Relaxed crystal structures

Si2Se (Cmcm), relaxed in r2SCAN+rVV10:
{"group": "Cmcm", "cell": {"a": 3.909, "b": 19.45, "c": 3.606}, "sites": [["Si", "4c", 0, 0.0371, 0.25], ["Si", "4c", 0, 0.6048, 0.25], ["Se", "4c", 0, 0.3201, 0.25]]}

Si2Se (Imma), relaxed in r2SCAN+rVV10:
{"group": "Imma", "cell": {"a": 3.941, "b": 10.682, "c": 6.512}, "sites": [["Si", "8h", 0, 0.066, 0.1485], ["Se", "4e", 0, 0.25, 0.966]]}

BaSe (Fm-3m), relaxed in r2SCAN+rVV10:
{"group": "Fm-3m", "cell": {"a": 6.609}, "sites": [["Ba", "4a", 0, 0, 0], ["Se", "4b", 0.5, 0.5, 0.5]]}

Ge3Se4 (C2/m), relaxed in r2SCAN+rVV10:
{"group": "C2/m", "cell": {"a": 14.386, "b": 3.742, "c": 6.551, "beta": 116.12}, "sites": [["Ge", "2a", 0, 0, 0], ["Ge", "4i", 0.2616, 0, 0.2812], ["Se", "4i", 0.1245, 0, 0.4561], ["Se", "4i", 0.3739, 0, 0.0339]]}

Ge3Se4 (I-42m), relaxed in r2SCAN+rVV10:
{"group": "I-42m", "cell": {"a": 7.395, "c": 5.571}, "sites": [["Ge", "2a", 0, 0, 0], ["Ge", "4d", 0, 0.5, 0.25], ["Se", "8i", 0.1754, 0.1754, 0.2705]]}

Ge3Se4 (I222), relaxed in r2SCAN+rVV10:
{"group": "I222", "cell": {"a": 7.327, "b": 5.924, "c": 8.603}, "sites": [["Ge", "2a", 0, 0, 0], ["Ge", "4j", 0, 0.5, 0.3248], ["Se", "8k", 0.1898, 0.2548, 0.1395]]}

Sn3Se4 (R-3m), relaxed in r2SCAN+rVV10:
{"group": "R-3m", "cell": {"a": 4.046, "c": 39.178}, "sites": [["Sn", "3a", 0, 0, 0], ["Sn", "6c", 0, 0, 0.2409], ["Se", "6c", 0, 0, 0.1295], ["Se", "6c", 0, 0, 0.3756]]}

SiSe (Cmc21), relaxed in r2SCAN+rVV10:
{"group": "Cmc2_1", "cell": {"a": 3.506, "b": 14.032, "c": 3.967}, "sites": [["Si", "4a", 0, 0.0457, 0], ["Se", "4a", 0, 0.3493, 0.4433]]}

SiSe2 (Ibam), relaxed in r2SCAN+rVV10:
{"group": "Ibam", "cell": {"a": 9.57, "b": 5.999, "c": 5.849}, "sites": [["Si", "4a", 0, 0, 0.25], ["Se", "8j", 0.1244, 0.2146, 0]]}
